Relaxed structures: I-4 Cu2ZnSnSe4(100) on P4mm PbTiO3(100)

1 cell of Cu2ZnSnSe4(100) on 4 of PbTiO3(100), with [010] along [011]; the film is strained by +3.0% and −2.9% in the plane and −0.1% along its normal. The learned potential PET-MAD placed the film on the substrate, for up to three pairs of terminations. DFT then relaxed up to 6 Å on each side of the interface, with the rest of the substrate held and the rest of the film rigid, and the same atoms of each slab alone.

The interface (16 Cu, 60 O, 20 Pb, 32 Se, 8 Sn, 20 Ti and 8 Zn atoms), relaxed in r2SCAN+rVV10:
164
Lattice="3.8953 4.1329 0 -7.7907 8.2659 0 0 0 56" pbc="T T F"
O -1.95 2.581 6.684
O 1.945 2.581 6.684
Pb 0.01 3.959 6.696
O -5.845 6.714 6.684
O -1.95 6.714 6.684
Pb -3.886 8.092 6.696
Pb 0.01 8.092 6.696
Pb -3.886 12.225 6.696
Ti -1.944 2.214 8.532
Ti 1.951 2.214 8.532
O -1.954 4.572 8.545
O 1.941 4.572 8.545
Ti -5.839 6.347 8.532
Ti -1.944 6.347 8.532
O -5.849 8.704 8.545
O -1.954 8.704 8.545
O -0.002 2.579 8.564
O -3.898 6.712 8.564
O -0.002 6.712 8.564
O -3.898 10.844 8.564
O -1.951 2.558 10.536
O 1.944 2.558 10.536
O -5.847 6.691 10.536
O -1.951 6.691 10.536
Pb 0.008 4.118 10.56
Pb -3.887 8.251 10.56
Pb 0.008 8.251 10.56
Pb -3.887 12.384 10.56
Ti -1.948 2.231 12.47
Ti 1.948 2.231 12.47
O 0 2.542 12.47
O -1.948 4.576 12.47
O 1.948 4.576 12.47
Ti -5.843 6.364 12.47
Ti -1.948 6.364 12.47
O -3.895 6.676 12.47
O 0 6.676 12.47
O -5.843 8.709 12.47
O -1.948 8.709 12.47
O -3.895 10.808 12.47
Pb 0 0.016 14.418
O -1.948 2.542 14.418
O 1.948 2.542 14.418
Pb -3.895 4.149 14.418
Pb 0 4.149 14.418
O -5.843 6.676 14.418
O -1.948 6.676 14.418
Pb -3.895 8.282 14.418
Ti -1.948 2.231 16.366
Ti 1.948 2.231 16.366
O 0 2.542 16.366
O -1.948 4.576 16.366
O 1.948 4.576 16.366
Ti -5.843 6.364 16.366
Ti -1.948 6.364 16.366
O -3.895 6.676 16.366
O 0 6.676 16.366
O -5.843 8.709 16.366
O -1.948 8.709 16.366
O -3.895 10.808 16.366
Pb 0 0.016 18.313
O -1.948 2.542 18.313
O 1.948 2.542 18.313
Pb -3.895 4.149 18.313
Pb 0 4.149 18.313
O -5.843 6.676 18.313
O -1.948 6.676 18.313
Pb -3.895 8.282 18.313
Ti -1.955 2.221 20.231
Ti 1.965 2.223 20.241
Ti -5.852 6.368 20.229
Ti -1.948 6.366 20.222
O -0.014 6.68 20.227
O -3.881 10.803 20.224
O 0 2.534 20.296
O -1.961 4.597 20.255
O 1.948 4.587 20.255
O -3.895 6.687 20.276
O -5.83 8.721 20.26
O -1.947 8.731 20.265
O -2.049 2.54 22.191
O 2.054 2.505 22.209
O -5.853 6.644 22.24
O -1.934 6.668 22.225
Pb -3.888 4.221 22.325
Pb -0.011 4.179 22.303
Pb -3.889 8.342 22.341
Pb -0.005 0.119 22.398
Ti -1.988 2.233 24.022
Ti 1.974 2.239 24.045
O -0.006 2.448 23.952
Ti -5.833 6.375 24.048
Ti -1.945 6.38 24.032
O -1.931 4.616 24.085
O 1.912 4.596 24.077
O -1.96 8.748 24.149
O -3.887 6.653 24.242
O -5.813 8.739 24.165
O -0.007 6.666 24.27
O -3.883 10.822 24.289
Se -1.262 2.561 26.722
Se 1.214 2.579 26.768
Sn -6.106 8.283 27.795
Zn 1.979 4.672 28.047
Cu -1.909 4.16 28.202
Cu -2.068 9.773 28.41
Se -3.858 5.019 29.168
Se -4.04 9.039 29.329
Se -0.031 4.819 29.414
Se -0.098 0.623 29.625
Cu -0.015 2.765 30.734
Zn -3.881 7.03 30.696
Sn -0.044 7.021 30.748
Cu -3.904 10.95 30.77
Se 1.917 2.875 32.144
Se -5.854 6.816 32.162
Se -1.876 2.826 32.269
Se -2.068 6.953 32.309
Cu -1.99 4.877 33.548
Zn 1.896 4.875 33.59
Sn -5.879 9.015 33.574
Cu -1.986 9.006 33.564
Se -0.082 4.764 35.002
Se -3.936 4.965 34.951
Se -0.12 0.753 35.146
Se -3.824 9.025 35.105
Cu -0.038 2.807 36.401
Zn -3.947 6.941 36.427
Sn -0.036 6.949 36.41
Cu -3.937 11.076 36.384
Se 1.907 2.899 37.787
Se -5.925 6.831 37.838
Se -1.876 2.826 37.942
Se -2.068 6.953 37.983
Cu -1.99 4.877 39.221
Sn -5.879 9.015 39.247
Cu -1.986 9.006 39.238
Zn 1.896 4.875 39.264
Se -3.936 4.965 40.624
Se -0.082 4.764 40.675
Se -0.12 0.753 40.82
Se -3.824 9.025 40.779
Cu -0.038 2.807 42.075
Zn -3.947 6.941 42.101
Sn -0.036 6.949 42.084
Cu -3.937 11.076 42.058
Se 1.907 2.899 43.461
Se -5.925 6.831 43.512
Se -1.876 2.826 43.616
Se -2.068 6.953 43.657
Cu -1.907 4.885 44.852
Sn -5.907 9.014 44.896
Zn 1.826 4.848 44.977
Cu -2.022 9.005 44.964
Se -3.86 4.996 46.186
Se -0.096 5.012 46.436
Se -3.911 8.995 46.453
Se -0.122 0.611 46.568
Cu -0.51 2.846 47.094
Cu -3.187 10.967 47.56
Zn -3.849 6.873 47.75
Sn 0.6 7.229 47.913
Se -1.842 7.786 49.144
Se -5.701 6.09 49.277

The strained slab of I-4 Cu2ZnSnSe4(100) alone (16 Cu, 32 Se, 8 Sn and 8 Zn atoms), relaxed in r2SCAN+rVV10:
64
Lattice="3.8953 4.1329 0 -7.7907 8.2659 0 0 0 36" pbc="T T F"
Se -1.207 2.644 6.599
Se 1.242 2.806 6.686
Sn -6.127 8.53 7.724
Zn 2 4.82 8.066
Cu -1.848 4.023 8.285
Cu -2.016 9.066 9.027
Se -3.708 4.957 9.391
Se 0.002 4.824 9.491
Se -4.174 9.068 9.544
Se -0.081 0.676 9.655
Cu -0.032 2.792 10.821
Zn -3.918 7.047 10.885
Sn -0.024 6.953 10.922
Cu -3.94 11.06 10.914
Se 1.884 2.886 12.285
Se -5.895 6.814 12.313
Se -1.865 2.827 12.423
Se -2.057 6.954 12.464
Cu -1.979 4.878 13.702
Zn 1.907 4.876 13.744
Sn -5.868 9.016 13.728
Cu -1.975 9.007 13.719
Se -3.925 4.966 15.105
Se -0.071 4.765 15.156
Se -0.109 0.754 15.3
Se -3.813 9.027 15.26
Cu -3.926 11.078 16.539
Cu -0.027 2.808 16.555
Zn -3.936 6.942 16.581
Sn -0.025 6.95 16.565
Se 1.918 2.9 17.942
Se -5.914 6.832 17.993
Se -1.865 2.827 18.096
Se -2.057 6.954 18.137
Cu -1.979 4.878 19.375
Zn 1.907 4.876 19.418
Sn -5.868 9.016 19.401
Cu -1.975 9.007 19.392
Se -0.071 4.765 20.829
Se -3.925 4.966 20.779
Se -3.813 9.027 20.933
Se -0.109 0.754 20.974
Cu -0.027 2.808 22.229
Sn -0.025 6.95 22.238
Cu -3.926 11.078 22.212
Zn -3.936 6.942 22.255
Se 1.918 2.9 23.615
Se -5.914 6.832 23.666
Se -1.865 2.827 23.77
Se -2.057 6.954 23.811
Cu -1.897 4.886 25.006
Sn -5.897 9.015 25.05
Zn 1.837 4.849 25.132
Cu -2.011 9.006 25.119
Se -3.849 4.997 26.34
Se -0.085 5.013 26.59
Se -3.9 8.996 26.607
Se -0.112 0.612 26.722
Cu -0.5 2.847 27.248
Cu -3.177 10.968 27.714
Zn -3.838 6.874 27.905
Sn 0.611 7.23 28.068
Se -1.831 7.787 29.298
Se -5.69 6.091 29.431

The interface (16 Cu, 60 O, 20 Pb, 32 Se, 8 Sn, 20 Ti and 8 Zn atoms), relaxed in r2SCAN+rVV10:
164
Lattice="3.8953 4.1329 0 -7.7907 8.2659 0 0 0 57.6" pbc="T T F"
O -1.95 2.581 7.189
O 1.945 2.581 7.189
Pb 0.01 3.959 7.201
O -5.845 6.714 7.189
O -1.95 6.714 7.189
Pb -3.886 8.092 7.201
Pb 0.01 8.092 7.201
Pb -3.886 12.225 7.201
Ti -1.944 2.214 9.037
Ti 1.951 2.214 9.037
O -1.954 4.572 9.05
O 1.941 4.572 9.05
Ti -5.839 6.347 9.037
Ti -1.944 6.347 9.037
O -5.849 8.704 9.05
O -1.954 8.704 9.05
O -0.002 2.579 9.069
O -3.898 6.712 9.069
O -0.002 6.712 9.069
O -3.898 10.844 9.069
O -1.951 2.558 11.041
O 1.944 2.558 11.041
O -5.847 6.691 11.041
O -1.951 6.691 11.041
Pb 0.008 4.118 11.065
Pb -3.887 8.251 11.065
Pb 0.008 8.251 11.065
Pb -3.887 12.384 11.065
Ti -1.948 2.231 12.975
Ti 1.948 2.231 12.975
O 0 2.542 12.975
O -1.948 4.576 12.975
O 1.948 4.576 12.975
Ti -5.843 6.364 12.975
Ti -1.948 6.364 12.975
O -3.895 6.676 12.975
O 0 6.676 12.975
O -5.843 8.709 12.975
O -1.948 8.709 12.975
O -3.895 10.808 12.975
Pb 0 0.016 14.923
O -1.948 2.542 14.923
O 1.948 2.542 14.923
Pb -3.895 4.149 14.923
Pb 0 4.149 14.923
O -5.843 6.676 14.923
O -1.948 6.676 14.923
Pb -3.895 8.282 14.923
Ti -1.948 2.231 16.87
Ti 1.948 2.231 16.87
O 0 2.542 16.87
O -1.948 4.576 16.87
O 1.948 4.576 16.87
Ti -5.843 6.364 16.87
Ti -1.948 6.364 16.87
O -3.895 6.676 16.87
O 0 6.676 16.87
O -5.843 8.709 16.87
O -1.948 8.709 16.87
O -3.895 10.808 16.87
Pb 0 0.016 18.818
O -1.948 2.542 18.818
O 1.948 2.542 18.818
Pb -3.895 4.149 18.818
Pb 0 4.149 18.818
O -5.843 6.676 18.818
O -1.948 6.676 18.818
Pb -3.895 8.282 18.818
Ti -1.953 2.223 20.728
Ti 1.951 2.231 20.746
Ti -5.848 6.362 20.741
Ti -1.938 6.352 20.727
O -0.004 6.673 20.726
O -0.004 2.536 20.774
O -1.957 4.586 20.753
O 1.946 4.588 20.754
O -3.892 6.681 20.777
O -5.836 8.727 20.768
O -1.945 8.728 20.766
O -3.892 10.812 20.754
O -2.013 2.511 22.706
O 1.965 2.531 22.723
O -1.905 6.646 22.711
O -5.849 6.659 22.727
Pb -3.906 8.318 22.826
Pb -0.002 0.085 22.861
Pb -3.896 4.23 22.855
Pb 0.026 4.187 22.857
Ti -1.964 2.25 24.513
Ti -1.929 6.363 24.516
Ti 1.981 2.229 24.565
O -0.034 2.499 24.617
O -1.938 4.595 24.622
O 1.92 4.613 24.616
Ti -5.856 6.361 24.558
O -3.868 6.635 24.645
O -5.828 8.737 24.629
O -1.952 8.736 24.643
O -3.894 10.786 24.694
O -0.011 6.675 24.756
Se 1.338 2.641 27.27
Se -5.242 6.723 27.329
Sn -5.852 8.858 28.556
Cu 2.396 3.859 28.849
Zn -2.19 9.462 28.961
Cu -1.861 4.635 29.743
Se 0.331 4.582 30.095
Se -4.033 4.644 30.197
Se -3.914 8.738 30.348
Se 0.071 0.425 30.361
Zn 0.028 2.583 31.592
Cu -3.833 6.623 31.575
Cu -3.856 10.768 31.621
Sn 0.023 6.638 31.659
Se -5.788 6.612 33.007
Se 2.005 2.671 33.053
Se -1.836 2.557 33.197
Se -2.028 6.683 33.156
Cu -1.914 4.632 34.435
Cu 1.977 4.636 34.452
Sn -5.815 8.76 34.461
Zn -1.905 8.768 34.478
Se 0.032 4.544 35.838
Se -3.822 4.745 35.889
Se -0.08 0.484 35.993
Se -3.784 8.756 36.033
Zn 0.043 2.568 37.314
Cu -3.866 6.702 37.288
Sn 0.028 6.694 37.298
Cu -3.862 10.832 37.272
Se 2.021 2.679 38.726
Se -5.811 6.611 38.675
Se -2.028 6.683 38.829
Se -1.836 2.557 38.87
Cu -1.914 4.632 40.108
Cu 1.977 4.636 40.125
Sn -5.815 8.76 40.134
Zn -1.905 8.768 40.151
Se 0.032 4.544 41.511
Se -3.822 4.745 41.562
Se -0.08 0.484 41.666
Se -3.784 8.756 41.707
Cu -3.862 10.832 42.945
Zn 0.043 2.568 42.988
Cu -3.866 6.702 42.962
Sn 0.028 6.694 42.971
Se -5.811 6.611 44.348
Se 2.021 2.679 44.399
Se -1.836 2.557 44.544
Se -2.028 6.683 44.503
Cu -1.889 4.629 45.804
Cu 2.057 4.621 45.822
Sn -5.793 8.762 45.786
Zn -1.896 8.766 45.842
Se -3.822 4.631 47.236
Se 0.073 4.691 47.19
Se -0.007 0.657 47.383
Se -3.799 8.585 47.422
Cu -3.84 10.825 47.719
Zn -0.555 2.87 48.525
Cu -3.314 6.448 48.576
Sn -0.086 6.726 48.931
Se -1.888 2.395 50.325
Se -2.047 6.903 50.4

The strained slab of I-4 Cu2ZnSnSe4(100) alone (16 Cu, 32 Se, 8 Sn and 8 Zn atoms), relaxed in r2SCAN+rVV10:
64
Lattice="3.8953 4.1329 0 -7.7907 8.2659 0 0 0 38.4" pbc="T T F"
Se 1.71 2.562 7.568
Se -5.612 6.723 7.64
Sn -5.851 8.83 8.995
Cu 2.349 3.819 9.324
Zn -2.216 9.49 9.408
Cu -1.878 4.637 10.229
Se 0.32 4.546 10.526
Se -4.059 4.64 10.622
Se 0.056 0.436 10.792
Se -3.924 8.697 10.789
Zn 0.033 2.563 12.047
Cu -3.846 6.593 12.027
Cu -3.865 10.76 12.024
Sn 0.017 6.624 12.085
Se -5.809 6.597 13.444
Se 2.013 2.659 13.493
Se -1.842 2.543 13.634
Se -2.034 6.67 13.594
Cu -1.92 4.619 14.873
Cu 1.972 4.623 14.89
Sn -5.821 8.746 14.899
Zn -1.91 8.754 14.915
Se 0.026 4.531 16.276
Se -3.828 4.732 16.327
Se -0.086 0.47 16.431
Se -3.79 8.743 16.471
Cu -3.871 6.689 17.726
Sn 0.022 6.68 17.735
Cu -3.868 10.818 17.709
Zn 0.037 2.555 17.752
Se -5.817 6.597 19.113
Se 2.015 2.665 19.164
Se -1.842 2.543 19.308
Se -2.034 6.67 19.267
Cu -1.92 4.619 20.546
Cu 1.972 4.623 20.563
Sn -5.821 8.746 20.572
Zn -1.91 8.754 20.589
Se 0.026 4.531 21.949
Se -3.828 4.732 22
Se -0.086 0.47 22.104
Se -3.79 8.743 22.145
Zn 0.037 2.555 23.426
Cu -3.871 6.689 23.4
Sn 0.022 6.68 23.409
Cu -3.868 10.818 23.383
Se 2.015 2.665 24.837
Se -5.817 6.597 24.786
Se -2.034 6.67 24.941
Se -1.842 2.543 24.982
Cu -1.895 4.616 26.243
Sn -5.799 8.749 26.224
Cu 2.051 4.607 26.26
Zn -1.901 8.753 26.28
Se 0.067 4.677 27.628
Se -3.828 4.618 27.673
Se -0.013 0.643 27.821
Se -3.805 8.572 27.86
Cu -3.846 10.812 28.157
Zn -0.561 2.857 28.962
Cu -3.319 6.435 29.014
Sn -0.092 6.713 29.369
Se -1.894 2.381 30.762
Se -2.053 6.89 30.838

The interface (16 Cu, 60 O, 20 Pb, 32 Se, 8 Sn, 20 Ti and 8 Zn atoms), relaxed in r2SCAN+rVV10:
164
Lattice="3.8953 4.1329 0 -7.7907 8.2659 0 0 0 57.6" pbc="T T F"
O 0.003 2.51 7.031
O -3.892 6.643 7.031
O 0.003 6.643 7.031
O -3.892 10.776 7.031
O -1.947 4.601 7.141
O 1.948 4.601 7.141
O -5.842 8.734 7.141
O -1.947 8.734 7.141
Ti -1.95 2.236 7.22
Ti 1.946 2.236 7.22
Ti -5.845 6.369 7.22
Ti -1.95 6.369 7.22
Pb 0 0.076 8.884
Pb -3.896 4.209 8.884
Pb 0 4.209 8.884
Pb -3.896 8.342 8.884
O -1.948 2.512 9.03
O 1.948 2.512 9.03
O -5.843 6.645 9.03
O -1.948 6.645 9.03
Ti -1.954 2.227 11.015
Ti 1.941 2.227 11.015
O 0.001 2.549 10.992
O -1.949 4.594 10.995
O 1.946 4.594 10.995
Ti -5.849 6.36 11.015
Ti -1.954 6.36 11.015
O -3.894 6.682 10.992
O 0.001 6.682 10.992
O -5.845 8.727 10.995
O -1.949 8.727 10.995
O -3.894 10.815 10.992
Pb 0 0.016 12.929
O -1.948 2.542 12.929
O 1.948 2.542 12.929
Pb -3.895 4.149 12.929
Pb 0 4.149 12.929
O -5.843 6.676 12.929
O -1.948 6.676 12.929
Pb -3.895 8.282 12.929
Ti -1.948 2.231 14.876
Ti 1.948 2.231 14.876
O 0 2.542 14.876
O -1.948 4.576 14.876
O 1.948 4.576 14.876
Ti -5.843 6.364 14.876
Ti -1.948 6.364 14.876
O -3.895 6.676 14.876
O 0 6.676 14.876
O -5.843 8.709 14.876
O -1.948 8.709 14.876
O -3.895 10.808 14.876
Pb 0 0.016 16.824
O -1.948 2.542 16.824
O 1.948 2.542 16.824
Pb -3.895 4.149 16.824
Pb 0 4.149 16.824
O -5.843 6.676 16.824
O -1.948 6.676 16.824
Pb -3.895 8.282 16.824
Ti -1.948 2.231 18.772
Ti 1.948 2.231 18.772
O 0 2.542 18.772
O -1.948 4.576 18.772
O 1.948 4.576 18.772
Ti -5.843 6.364 18.772
Ti -1.948 6.364 18.772
O -3.895 6.676 18.772
O 0 6.676 18.772
O -5.843 8.709 18.772
O -1.948 8.709 18.772
O -3.895 10.808 18.772
O -1.944 2.548 20.71
O 1.938 2.547 20.707
Pb -0.01 4.125 20.682
O -5.845 6.682 20.704
O -1.945 6.683 20.707
Pb -3.89 8.252 20.68
Pb -0.006 8.254 20.686
Pb -3.894 12.382 20.682
Ti -1.95 2.2 22.706
Ti 1.938 2.198 22.697
O -0.005 2.597 22.667
O 1.98 4.55 22.705
O -1.983 4.564 22.719
Ti -5.837 6.344 22.708
Ti -1.956 6.351 22.723
O -3.895 6.723 22.658
O 0.003 6.663 22.676
O -5.897 8.684 22.684
O -1.897 8.692 22.697
O -3.905 10.777 22.671
Pb -3.907 8.13 24.546
Pb 0.021 8.11 24.514
Pb -3.929 12.229 24.518
O 1.919 2.537 24.564
O -1.929 2.551 24.562
Pb -0.011 3.938 24.555
O -5.837 6.707 24.553
O -1.959 6.713 24.568
Se -6.02 9.015 27.3
Se -1.821 9.008 27.381
Sn -5.886 6.996 28.737
Cu -5.474 10.271 29.087
Zn -2.253 7.624 29.158
Cu -1.918 2.751 29.904
Se 0.272 2.682 30.249
Se -0.195 6.905 30.343
Se -3.961 6.818 30.53
Se -3.863 10.99 30.548
Cu -3.907 8.889 31.741
Zn -0.005 0.713 31.789
Cu -3.897 4.715 31.766
Sn -0.027 4.758 31.812
Se -1.962 8.862 33.175
Se -5.811 9.063 33.224
Se -2.077 4.804 33.323
Se 2.01 4.811 33.364
Cu -1.964 2.753 34.602
Cu 1.928 2.757 34.619
Sn -5.865 6.881 34.628
Zn -1.954 6.889 34.645
Se -0.018 2.665 36.005
Se 0.024 6.999 36.056
Se -3.833 6.877 36.201
Se -4.025 11.004 36.16
Cu -3.912 8.953 37.439
Zn -0.007 0.689 37.481
Cu -3.915 4.824 37.456
Sn -0.022 4.814 37.465
Se -1.965 8.865 38.842
Se -5.819 9.066 38.893
Se -2.077 4.804 38.996
Se 2.01 4.811 39.037
Cu -1.964 2.753 40.276
Cu 1.928 2.757 40.292
Sn -5.865 6.881 40.301
Zn -1.954 6.889 40.318
Se -0.018 2.665 41.679
Se 0.024 6.999 41.73
Se -4.025 11.004 41.833
Se -3.833 6.877 41.874
Cu -3.915 4.824 43.129
Sn -0.022 4.814 43.138
Cu -3.912 8.953 43.112
Zn -0.007 0.689 43.155
Se -1.965 8.865 44.515
Se -5.819 9.066 44.566
Se -2.077 4.804 44.67
Se 2.01 4.811 44.711
Cu 2.007 2.742 45.989
Cu -1.938 2.75 45.972
Sn -5.843 6.883 45.953
Zn -1.945 6.887 46.009
Se 0.024 2.812 47.357
Se 0.024 6.885 47.403
Se -3.849 6.706 47.589
Se -3.952 11.176 47.55
Cu -3.889 8.946 47.886
Zn -0.605 0.991 48.692
Cu -3.363 4.569 48.743
Sn -0.135 4.847 49.098
Se 1.958 4.649 50.492
Se -2.097 5.024 50.567
